Relaxed structures from a DFT study of Au on Si's site in Si3N4 (P63/m)

They can include metastable forms, forms that only their symmetry keeps from distorting, and reference structures, such as a clean host or a free molecule. Many lattices were held, and may come from another functional. Learned potentials proposed many of the starting structures, and made any amorphous part.

A supercell with the defect (1 Au, 96 N and 71 Si atoms, charge -2, net moment 1 μB), relaxed in HSE06:
168
Lattice="0 -13.173 0 11.4082 -6.5865 0 -3.8027 6.5865 11.6245" pbc="T T T"
Au 11.168 -17.223 0.598
N 8.598 -15.324 0.725
Si 5.397 -14.697 0.726
Si 2.426 -14.291 0.731
Si 10.011 -14.302 0.721
N 5.226 -12.969 0.723
N 9.008 -11.174 0.72
Si 7.419 -10.499 0.717
N 4.834 -8.788 0.728
N 7.607 -8.783 0.723
N 0.038 -8.567 0.717
Si 1.623 -8.074 0.728
Si 9.191 -8.078 0.725
Si 6.22 -7.752 0.731
N 8.96 -6.368 0.72
N 1.49 -6.327 0.733
N 5.095 -4.655 0.74
Si 3.554 -3.885 0.741
N 3.796 -2.179 0.734
N 1.014 -2.144 0.728
N 1.726 -11.147 0.753
Si 7.822 -15.873 2.177
N 6.222 -15.157 2.179
N 2.422 -13.381 2.209
N 9.957 -13.355 2.189
Si 5.226 -12.03 2.186
Si 2.288 -11.639 2.219
Si 9.823 -11.641 2.177
N 6.635 -11.03 2.161
Si 4.031 -9.266 2.194
N 2.466 -8.53 2.188
N 10.03 -8.537 2.182
N 6.17 -6.804 2.181
Si 1.386 -5.414 2.186
Si 8.916 -5.44 2.226
Si 5.962 -5.079 2.179
N 0.003 -4.374 2.178
N 2.76 -4.363 2.206
N 7.525 -4.4 2.171
Si 0.208 -2.655 2.18
N 3.892 -10.977 2.279
N 10.178 -17.604 2.477
N 8.594 -15.319 3.637
Si 5.401 -14.705 3.633
Si 10.024 -14.336 3.621
N 5.238 -12.983 3.635
N 9.001 -11.182 3.633
Si 7.405 -10.513 3.614
N 4.832 -8.756 3.65
N 7.594 -8.806 3.621
Si 1.585 -8.118 3.621
Si 9.177 -8.121 3.643
Si 6.232 -7.742 3.64
N 1.411 -6.379 3.63
N 5.149 -4.634 3.645
N 1.016 -2.166 3.638
Si 2.426 -1.152 3.647
N 1.398 -11.191 3.657
Si -0.227 -10.521 3.664
N -0.003 -8.786 3.655
N 8.896 -6.434 3.677
Si 3.582 -3.902 3.651
N 3.805 -2.194 3.661
Si 5.186 -12.026 5.082
Si 2.211 -11.646 5.104
N 3.81 -10.98 5.116
N 6.595 -11.016 5.051
Si 4.015 -9.263 5.09
N 2.43 -8.555 5.084
N -1.405 -6.793 5.08
N 6.187 -6.792 5.092
Si 1.381 -5.439 5.084
Si 8.996 -5.435 5.088
Si -1.577 -5.069 5.076
Si 6.018 -5.067 5.084
N 0.011 -4.391 5.077
N 2.777 -4.41 5.098
N 7.608 -4.39 5.088
Si 0.21 -2.674 5.087
Si 7.816 -2.674 5.083
N -1.374 -1.974 5.091
N 6.221 -1.989 5.093
N 2.395 -0.204 5.102
N -0.998 2.147 5.161
N 8.618 -15.339 6.539
N 5.205 -12.975 6.529
N 8.999 -11.196 6.517
Si 7.406 -10.508 6.493
N 4.819 -8.758 6.543
N 7.605 -8.786 6.511
Si 1.587 -8.118 6.533
Si 9.193 -8.106 6.544
Si -1.379 -7.742 6.532
Si 6.225 -7.744 6.54
N 1.408 -6.389 6.535
N 5.178 -4.615 6.535
Si 3.591 -3.915 6.544
N 1.016 -2.175 6.539
Si 5.389 -1.522 6.539
Si 2.419 -1.153 6.548
N 1.388 -11.197 6.567
Si -0.206 -10.507 6.574
N -0.003 -8.787 6.551
N 9.005 -6.385 6.555
N 3.796 -2.2 6.553
N 6.615 -11.028 7.903
Si 5.199 -12.02 7.993
N 3.811 -10.975 8.013
Si 4.011 -9.258 7.996
N 2.417 -8.574 7.983
N -1.407 -6.79 7.982
N 6.194 -6.788 7.986
Si 1.375 -5.44 7.987
Si -1.599 -5.062 7.986
Si 6.019 -5.065 7.984
N 0 -4.394 7.968
N 2.785 -4.428 7.989
N 7.608 -4.388 7.99
Si 0.206 -2.676 7.992
Si 7.816 -2.672 7.99
N -1.376 -1.966 7.997
N 6.226 -1.98 7.988
N 2.384 -0.205 7.997
Si -2.424 1.151 8.001
Si 2.22 1.522 8.013
N -1.032 2.182 8.016
Si 7.37 -10.504 9.401
N 0 -8.775 9.436
N 7.595 -8.773 9.407
N 4.776 -8.711 9.437
Si 1.597 -8.117 9.443
Si -1.379 -7.732 9.44
Si 6.211 -7.739 9.447
N 1.431 -6.393 9.434
N -2.421 -4.612 9.436
N 5.19 -4.594 9.428
Si 3.594 -3.928 9.439
N 1.025 -2.173 9.431
N 3.786 -2.221 9.449
Si 5.371 -1.542 9.435
Si 2.423 -1.158 9.444
N 5.096 0.146 9.402
N 1.337 1.951 9.448
N -2.789 4.425 9.441
Si -2.222 -1.524 9.458
N -2.396 0.212 9.458
Si -0.226 2.69 9.453
N 6.245 -10.939 10.52
N 0.077 -4.389 10.81
Si 5.06 1.14 10.846
N 3.689 -10.985 10.923
Si 4.017 -9.289 10.897
N 2.418 -8.566 10.897
N -1.389 -6.788 10.882
N 6.147 -6.764 10.88
Si 1.415 -5.442 10.886
Si 6.017 -5.051 10.886
Si -1.53 -5.042 10.892
N 2.826 -4.442 10.897
N 7.607 -4.374 10.894
Si 0.225 -2.679 10.889
Si 7.813 -2.655 10.899
N 6.225 -1.957 10.894
N -1.341 -1.944 10.891
N 2.362 -0.219 10.903
Si -2.418 1.173 10.903
Si 2.135 1.505 10.915
N -1.043 2.224 10.9
